Relaxed surfaces of Cu2ZnSiTe2S2 (Fmm2)

Miller indices refer to the conventional cell with roughly a = 7.9 Å, b = 7.8 Å, c = 11.3 Å. A slab's termination, or an adsorbate's site, needn't be the most stable one. Unless it was free, the lattice is the bulk crystal's, which may come from another functional.

A (111) slab (12 Cu, 12 S, 6 Si, 12 Te and 6 Zn atoms), relaxed in r2SCAN+rVV10 with the first 20 atoms held:
48
Lattice="6.7873 0 0 -2.2919 10.249 0 0 0 29.2468" pbc="T T F"
Zn 4.509 1.155 12.126
Zn -0.03 6.28 12.126
Te 3.219 3.331 12.699
Te -1.321 8.456 12.699
Cu 0.75 2.883 13.173
Cu 2.998 8.007 13.173
S -0.234 4.761 14.031
S 2.014 9.885 14.031
Si 4.489 4.298 14.612
Si -0.05 9.422 14.612
Te 0.971 1.254 15.128
Te 3.219 6.379 15.128
Cu 5.29 0.891 15.671
Cu 0.75 6.016 15.671
S 4.487 2.93 16.328
S -0.053 8.055 16.328
Zn 2.262 2.298 17.121
Zn 4.509 7.422 17.121
Te 0.971 4.473 17.694
Te 3.219 9.598 17.694
Te 5.706 2.29 7.357
Te 1.281 7.729 7.422
Zn 2.592 10.14 7.86
Cu 3.521 2.01 8.639
Cu -0.933 7.466 8.617
S 2.033 3.629 8.999
S 4.176 8.842 9.181
Si 0.045 3.111 9.528
Si 2.196 8.132 9.727
Te 5.572 5.306 9.965
Te 3.197 0.052 10.213
Cu 3.136 4.816 10.605
Cu -1.595 10.08 10.76
S -0.115 1.848 11.327
S 2.2 6.78 11.399
Cu 5.367 3.765 18.327
Cu 0.796 8.788 18.41
S 2.189 0.659 18.826
S 4.39 5.816 18.869
Si 0.163 0.397 19.532
Si 2.39 5.298 19.635
Cu -1.434 7.434 20.014
Cu 3.353 1.95 20.185
Zn 2.278 9.667 20.43
Te 5.751 2.387 20.468
Te 1.022 7.319 20.588
S 2.504 3.874 21.115
S 4.557 9.217 21.09

A (010) slab (6 Cu, 6 S, 3 Si, 6 Te and 3 Zn atoms), relaxed in r2SCAN+rVV10:
24
Lattice="6.8461 0 0 -2.1552 6.498 0 0 0 25.9776" pbc="T T F"
S -1.18 6.104 7.225
Cu -0.962 4.041 7.533
Te 2.188 5.834 8.688
Si 4.637 6.356 9.014
Te -0.209 2.4 9.09
Zn 2.009 3.53 9.715
Cu 3.102 0.022 10.841
S -1.24 5.746 10.9
Cu 5.345 3.48 11.011
S 3.316 2.403 11.233
Te -0.148 2.537 12.989
Si 2.278 3.156 12.989
Te 2.11 5.671 12.989
Zn 4.606 6.431 12.989
S 3.316 2.403 14.744
Cu 5.345 3.48 14.966
Cu 3.102 0.022 15.137
S -1.24 5.746 15.077
Zn 2.009 3.53 16.262
Te -0.209 2.4 16.888
Si 4.637 6.356 16.964
Te 2.188 5.834 17.29
Cu -0.962 4.041 18.444
S -1.18 6.104 18.752

A (113) slab (8 Cu, 8 S, 4 Si, 8 Te and 4 Zn atoms), relaxed in r2SCAN+rVV10 with the first 12 atoms held:
32
Lattice="5.5958 0 0 -2.5831 10.0608 0 0 0 26.0266" pbc="T T F"
Si 0.143 7.694 10.762
S -1.11 9.462 11.103
Cu 2.798 1.264 11.181
Te 1.395 3.306 11.802
Zn 2.869 5.375 12.325
S 1.397 7.317 12.522
Cu 2.941 8.992 12.724
Te 4.2 1.037 13.303
Si 0 3.029 13.848
S 4.342 4.797 14.19
Cu 0.072 6.66 14.267
Te -1.331 8.701 14.888
Te 1.341 0.491 7.021
S 1.639 4.056 7.88
Si 2.407 2.183 8.368
Te 1.283 8.048 8.566
Cu 2.418 5.866 8.796
Zn -2.483 9.764 9.153
S 4.194 1.874 9.461
Cu 0.191 3.556 9.559
Te -1.206 5.652 10.246
Zn 2.645 0.802 15.382
S 1.296 2.762 15.588
Cu 3.243 4.348 16.175
Te 1.483 6.347 16.412
Si 2.72 8.498 16.861
Cu -0.398 2.491 16.995
S 4.24 0.332 17.193
Zn -0.694 6.077 17.91
Cu -0.058 9.414 18.016
Te 3.932 3.859 18.594
S -1.681 8.142 18.621

A (011) slab (8 Cu, 8 S, 4 Si, 8 Te and 4 Zn atoms), relaxed in r2SCAN+rVV10 with the first 10 atoms held:
32
Lattice="6.7873 0 0 0 8.0142 0 0 0 26.9309" pbc="T T F"
Si 4.489 0 11.218
Zn 4.509 4.007 11.232
S 4.487 0 13.412
Te 0.971 2.059 13.519
Te 0.971 5.956 13.519
S 4.306 4.007 13.669
Cu 5.29 2.004 14.169
Cu 5.29 6.011 14.169
Zn 2.262 0 14.427
Si 2.242 4.007 14.413
Te 5.905 2.069 6.795
Te 5.905 5.945 6.795
S 2.164 4.007 7.173
Cu 3.699 2.595 7.861
Cu 3.699 5.419 7.861
Si 0.195 4.007 8.02
Zn 6.201 0 8.268
Te 3.252 1.937 10.237
S 6.738 4.007 10.206
Te 3.252 6.077 10.237
S 6.557 0 10.541
Cu 0.799 2.029 10.964
Cu 0.799 5.985 10.964
S 2.286 4.007 16.596
S 2.088 0 16.747
Te 5.504 1.872 16.827
Te 5.504 6.142 16.827
Cu 3.031 1.961 17.013
Zn 0.011 4.007 16.956
Cu 3.031 6.053 17.013
Si 0.155 0 17.847
S 0.466 0 19.784

A (112) slab (12 Cu, 12 S, 6 Si, 12 Te and 6 Zn atoms), relaxed in r2SCAN+rVV10 with the first 16 atoms held:
48
Lattice="5.5958 0 0 0.2863 15.7612 0 0 0 24.4278" pbc="T T F"
Cu 2.798 1.614 11.07
Cu 2.941 9.495 11.07
S 1.397 7.812 11.201
Te 1.617 11.673 11.225
Te 1.395 3.738 11.28
Zn 2.869 5.869 11.388
Si 3.013 13.733 11.37
S 1.759 15.533 11.359
Cu 5.667 7.509 13.04
Cu 5.811 15.39 13.04
Te 4.2 1.807 13.195
Te 4.265 9.633 13.25
S 4.266 13.708 13.171
Si 5.596 3.867 13.34
S 4.342 5.667 13.329
Zn 5.739 11.764 13.358
Te 1.29 0.066 7.091
Te 1.342 7.846 7.147
S 1.605 11.63 7.143
S 1.665 3.676 7.307
Cu 2.385 5.683 7.792
Cu 2.345 13.574 7.781
Zn 2.744 9.916 7.966
Si 2.402 1.963 8.243
Cu 0.194 3.564 9.035
Cu 0.339 11.453 8.983
S 4.246 1.851 9.289
Te 4.376 5.748 9.264
Te 4.366 13.526 9.278
Si 0.173 7.841 9.354
S 4.545 9.644 9.437
Zn 0.363 15.523 9.394
S 1.248 3.952 15.108
Zn 2.556 2.023 15.233
Te 1.515 7.615 15.198
Cu 3.207 13.393 15.234
Te 1.568 15.456 15.227
Si 2.787 9.781 15.279
S 1.646 11.653 15.26
Cu 3.263 5.632 15.365
Cu 5.356 11.568 16.437
Cu 5.087 3.72 16.503
Si 5.163 15.629 16.635
Zn 4.954 7.612 16.734
S 4.056 9.795 16.992
S 4.079 1.754 17.078
Te 4.304 13.561 17.591
Te 3.996 5.533 17.797

A (113) slab (16 Cu, 16 S, 8 Si, 16 Te and 8 Zn atoms), relaxed in r2SCAN+rVV10 with the first 24 atoms held:
64
Lattice="10.3871 0 0 2.7832 10.8399 0 0 0 26.6054" pbc="T T F"
S 10.833 4.142 11.103
S 12.224 9.562 11.103
Cu 1.92 2.396 11.181
Cu 3.312 7.816 11.181
Te 4.247 3.246 11.802
Te 5.638 8.666 11.802
Zn 5.884 1.304 12.325
Zn 7.276 6.724 12.325
S 8.131 2.248 12.522
S 9.523 7.668 12.522
Cu 9.37 0.335 12.724
Cu 10.762 5.755 12.724
Te 1.352 1.094 13.303
Te 2.743 6.514 13.303
Si 4.325 4.667 13.848
Si 5.717 10.087 13.848
S 4.958 0.021 14.19
S 6.349 5.441 14.19
Cu 7.824 3.695 14.267
Cu 9.216 9.114 14.267
Te 10.15 4.545 14.888
Te 11.542 9.965 14.888
Zn 1.401 2.603 15.412
Zn 2.792 8.023 15.412
Te 3.082 9.476 7.01
S 6.572 8.321 7.784
S 4.635 2.963 7.954
Si 4.573 8.114 8.342
Te 8.827 2.18 8.532
Te 10.51 7.312 8.552
Cu 6.329 1.773 8.739
Cu 8.048 7 8.716
Si 2.696 2.889 8.777
Zn 1.393 5.015 9.069
Zn 12.906 10.836 9.149
S 2.077 0.912 9.439
S 3.769 6.463 9.402
Cu 6.209 9.749 9.54
Cu 4.901 4.476 9.636
Te 7.259 5.214 10.239
Te 8.633 10.582 10.165
Si 8.842 3.34 10.748
Si 10.262 8.672 10.692
S 3.681 3.449 15.554
S 5.086 8.886 15.573
Cu 4.795 1.387 16.031
Cu 6.207 6.632 16.168
Te 7.194 2.419 16.438
Te 8.517 7.852 16.449
Si 10.286 6.112 16.848
Si 8.968 0.631 16.91
Cu 3.41 5.194 16.878
S 0.676 1.19 17.232
S 1.906 6.793 17.245
Cu 5.012 10.062 17.546
Zn 7.528 4.746 17.678
Cu 10.479 3.108 18.02
Zn 8.908 10.048 17.976
Te 4.148 0.707 18.387
Te 5.243 5.786 18.435
Cu 2.377 8.685 18.467
S 9.657 5.024 18.607
S 11.178 10.307 18.602
Te 4.629 8.412 19.439

A (111) slab (20 Cu, 20 S, 10 Si, 20 Te and 10 Zn atoms), relaxed in r2SCAN+rVV10 with the first 30 atoms held:
80
Lattice="6.7873 0 0 -2.2919 10.249 0 0 0 39.2379" pbc="T T F"
Te 0.971 1.254 15.128
Te 3.219 6.379 15.128
Cu 5.29 0.891 15.671
Cu 0.75 6.016 15.671
S 4.487 2.93 16.328
S -0.053 8.055 16.328
Zn 2.262 2.298 17.121
Zn 4.509 7.422 17.121
Te 0.971 4.473 17.694
Te 3.219 9.598 17.694
Cu 5.29 4.025 18.169
Cu 0.75 9.149 18.169
S 2.058 0.779 19.027
S 4.306 5.903 19.027
Si -0.006 0.315 19.608
Si 2.242 5.44 19.608
Te 5.511 2.396 20.123
Te 0.971 7.521 20.123
Cu 3.042 2.034 20.667
Cu -1.498 7.158 20.667
S 2.239 4.072 21.324
S 4.487 9.197 21.324
Zn 0.014 3.44 22.117
Zn 2.262 8.564 22.117
Te 3.263 0.491 22.69
Te 5.511 5.616 22.69
Cu 0.794 0.042 23.164
Cu 3.042 5.167 23.164
S -0.189 1.921 24.022
S 2.058 7.045 24.022
Te 5.677 2.27 7.355
Te 1.261 7.747 7.446
Zn 2.565 10.135 7.882
Cu -0.96 7.506 8.617
Cu 3.497 2.001 8.654
S 1.996 3.616 8.98
S 4.151 8.853 9.213
Si 0.015 3.087 9.527
Si 2.167 8.143 9.759
Te 5.528 5.295 9.893
Te 3.202 0.076 10.269
Cu 3.087 4.855 10.541
Cu -1.594 10.084 10.783
S -0.122 1.855 11.349
S 2.127 6.767 11.406
Zn -0.151 6.175 12.085
Zn 4.506 1.177 12.223
Te 3.244 3.385 12.65
Te -1.327 8.432 12.7
Cu 0.793 2.91 13.173
Cu 2.981 7.977 13.162
S -0.247 4.765 14.028
S 2.012 9.86 14.048
Si 4.48 4.294 14.615
Si -0.06 9.409 14.62
Si 4.543 1.456 24.629
Si 0.002 6.597 24.606
Te 3.241 3.541 25.107
Te -1.317 8.653 25.115
Cu 0.757 3.207 25.636
Cu 3.014 8.236 25.737
S 0.015 5.233 26.322
S 4.587 0.078 26.354
Zn 4.571 4.758 26.997
Zn 0.073 9.692 27.056
Te 1.058 1.651 27.621
Te 3.165 6.78 27.801
Cu 5.446 0.945 28.413
Cu 0.759 5.991 28.425
S 4.515 3.059 28.719
S -0.119 8.116 28.835
Si 2.522 2.697 29.44
Si 4.669 7.69 29.657
Cu 5.461 4.643 29.945
Cu 0.91 9.71 29.934
Zn 0.226 1.678 30.395
Te 1.129 4.499 30.493
Te 3.339 9.7 30.595
S 2.486 1.264 31.013
S 4.767 6.339 31.198

A (112) slab (18 Cu, 18 S, 9 Si, 18 Te and 9 Zn atoms), relaxed in r2SCAN+rVV10 with the first 24 atoms held:
72
Lattice="5.5958 0 0 0.2863 15.7612 0 0 0 30.3381" pbc="T T F"
Cu 5.667 7.509 13.04
Cu 5.811 15.39 13.04
Te 4.2 1.807 13.195
Te 4.265 9.633 13.25
S 4.266 13.708 13.171
Si 5.596 3.867 13.34
S 4.342 5.667 13.329
Zn 5.739 11.764 13.358
Cu 2.798 5.524 15.01
Cu 2.941 13.404 15.01
S 1.253 3.842 15.141
Te 1.474 7.702 15.166
Te 1.538 15.528 15.22
Zn 2.726 1.898 15.328
Si 2.869 9.762 15.31
S 1.616 11.562 15.299
Cu 5.524 3.538 16.98
Cu 5.667 11.419 16.98
S 4.123 9.737 17.111
Te 4.344 13.597 17.136
Te 4.122 5.662 17.19
S 4.199 1.696 17.269
Zn 5.596 7.794 17.298
Si 5.739 15.657 17.281
Te 1.355 0.079 7.105
Te 1.334 7.849 7.127
S 1.608 11.616 7.129
S 1.707 3.615 7.434
Cu 2.325 5.674 7.804
Cu 2.332 13.562 7.772
Zn 2.748 9.91 7.964
Si 2.471 1.909 8.382
Cu 0.329 11.44 8.953
Cu 0.134 3.629 9.072
Te 4.354 5.78 9.232
Te 4.371 13.511 9.249
S 4.384 1.806 9.309
Si 0.172 7.848 9.334
Zn 0.429 15.459 9.395
S 4.54 9.646 9.453
Cu 2.787 1.686 10.93
Cu 2.914 9.533 11.075
S 1.407 7.805 11.169
Te 1.573 11.706 11.221
Te 1.414 3.802 11.295
Zn 2.93 5.927 11.387
Si 3.056 13.696 11.366
S 1.799 15.512 11.357
Cu 2.684 1.56 18.963
Cu 2.876 9.405 19.024
Te 1.345 3.733 19.076
Te 1.392 11.508 19.141
S 1.401 15.649 19.094
Si 2.715 5.833 19.25
S 1.447 7.607 19.254
Zn 2.819 13.679 19.253
S 3.98 5.892 21.017
Te 4.025 1.636 21.147
Zn 5.304 3.965 21.107
S 4.359 13.583 21.126
Cu 0.323 15.315 21.144
Te 4.246 9.54 21.171
Si 5.506 11.712 21.171
Cu 0.349 7.506 21.287
Cu 2.485 13.513 22.32
Cu 2.225 5.659 22.411
Si 2.025 1.811 22.551
Zn 2.063 9.556 22.671
S 1.178 11.748 22.883
S 1.217 3.691 22.979
Te 1.441 15.498 23.491
Te 1.128 7.461 23.714

A (113) slab (12 Cu, 12 S, 6 Si, 12 Te and 6 Zn atoms), relaxed in r2SCAN+rVV10 with the first 16 atoms held:
48
Lattice="5.5958 0 0 -2.5831 10.0608 0 0 0 32.1993" pbc="T T F"
Te 4.2 1.037 13.303
Si 0 3.029 13.848
S 4.342 4.797 14.19
Cu 0.072 6.66 14.267
Te -1.331 8.701 14.888
Zn 2.726 0.709 15.412
S 1.253 2.652 15.609
Cu 2.798 4.327 15.81
Te 1.474 6.433 16.389
Si 2.869 8.424 16.934
S 4.199 0.131 17.276
Cu -0.072 1.994 17.353
Te 4.122 4.036 17.975
Zn 0 6.105 18.498
S -1.473 8.047 18.695
Cu 0.072 9.722 18.897
Te 1.446 0.467 7.041
S 1.713 3.97 7.981
Si 2.48 2.099 8.5
Te 1.339 8.022 8.53
Cu 2.441 5.831 8.818
Zn -2.435 9.744 9.127
S 4.347 1.818 9.476
Cu 0.187 3.589 9.615
Te -1.169 5.687 10.252
Si 0.217 7.716 10.732
Cu 2.804 1.332 11.062
S -1.083 9.445 11.095
Te 1.431 3.341 11.842
Zn 2.928 5.411 12.342
S 1.432 7.325 12.516
Cu 2.963 9.012 12.72
Te 1.349 1.779 19.462
Si 2.737 3.787 20.046
S 1.457 5.528 20.389
Cu 2.87 7.342 20.493
Te 1.401 9.397 21.024
Zn -0.228 1.51 21.516
S 4.042 3.487 21.773
Cu 0.364 5.051 22.371
Te -1.369 7.068 22.632
Si -0.131 9.234 23.014
Cu 2.343 3.217 23.175
S 1.381 1.065 23.33
Zn 2.033 6.814 24.108
Cu 5.267 0.096 24.171
Te 1.088 4.585 24.786
S 1.059 8.893 24.781

A (011) slab (12 Cu, 12 S, 6 Si, 12 Te and 6 Zn atoms), relaxed in r2SCAN+rVV10 with the first 16 atoms held:
48
Lattice="6.7873 0 0 0 8.0142 0 0 0 33.3196" pbc="T T F"
Te 0.971 2.059 13.519
Te 0.971 5.956 13.519
S 4.306 4.007 13.669
Cu 5.29 2.004 14.169
Cu 5.29 6.011 14.169
Zn 2.262 0 14.427
Si 2.242 4.007 14.413
S 2.239 4.007 16.607
Te 5.511 1.949 16.713
Te 5.511 6.066 16.713
S 2.058 0 16.864
Cu 3.042 2.004 17.364
Cu 3.042 6.011 17.364
Si 6.781 0 17.607
Zn 0.014 4.007 17.621
S 6.779 0 19.801
Te 5.897 2.064 6.827
Te 5.897 5.95 6.827
S 2.151 4.007 7.222
Cu 3.689 2.587 7.887
Cu 3.689 5.427 7.887
Si 0.175 4.007 8.055
Zn 6.153 0 8.32
S 6.692 4.007 10.234
Te 3.215 1.923 10.257
Te 3.215 6.091 10.257
S 6.496 0 10.594
Cu 0.76 2.027 10.973
Cu 0.76 5.987 10.973
Zn 4.447 4.007 11.241
Si 4.434 0 11.301
S 4.457 0 13.474
Te 3.1 2.088 19.887
Te 3.1 5.926 19.887
S 6.641 4.007 20.008
Zn 4.516 0 20.493
Si 4.555 4.007 20.589
Cu 0.715 2.014 20.967
Cu 0.715 6 20.967
S 4.56 0 22.816
S 4.718 4.007 22.758
Cu 5.563 1.953 22.899
Cu 5.563 6.061 22.899
Zn 2.486 4.007 23.239
Te 1.171 1.902 23.561
Te 1.171 6.112 23.561
Si 2.815 0 24.163
S 3.375 0 26.044

A (010) slab (10 Cu, 10 S, 5 Si, 10 Te and 5 Zn atoms), relaxed in r2SCAN+rVV10 with the first 12 atoms held:
40
Lattice="6.8461 0 0 -2.1552 6.498 0 0 0 33.7893" pbc="T T F"
S 3.318 2.547 14.785
Cu 3.031 0.283 14.942
Cu 5.376 3.532 14.942
S -1.183 5.796 15.099
Si 6.796 0.036 16.895
Te -0.169 2.525 16.895
Zn 2.315 3.271 16.895
Te 2.241 5.863 16.895
S -1.183 5.796 18.69
Cu 3.031 0.283 18.848
Cu 5.376 3.532 18.848
S 3.318 2.547 19.005
S -1.132 6.223 7.215
Cu -0.907 4.161 7.531
Te 2.229 5.933 8.639
Si 4.671 6.469 8.996
Te -0.177 2.513 9.093
Zn 2.038 3.657 9.742
Cu 3.13 0.139 10.777
S -1.2 5.847 10.882
Cu 5.357 3.582 11.011
S 3.329 2.517 11.273
Te 2.145 5.789 12.911
Zn 6.803 0.021 12.973
Te -0.121 2.624 12.98
Si 2.283 3.287 13.032
Zn 6.803 0.021 20.817
Te -0.121 2.624 20.81
Si 2.283 3.287 20.757
Te 2.145 5.789 20.878
S 3.329 2.517 22.517
Cu 5.357 3.582 22.778
S -1.2 5.847 22.907
Cu 3.13 0.139 23.013
Zn 2.038 3.657 24.048
Te -0.177 2.513 24.696
Si 4.671 6.469 24.793
Te 2.229 5.933 25.15
Cu -0.907 4.161 26.258
S -1.132 6.223 26.574
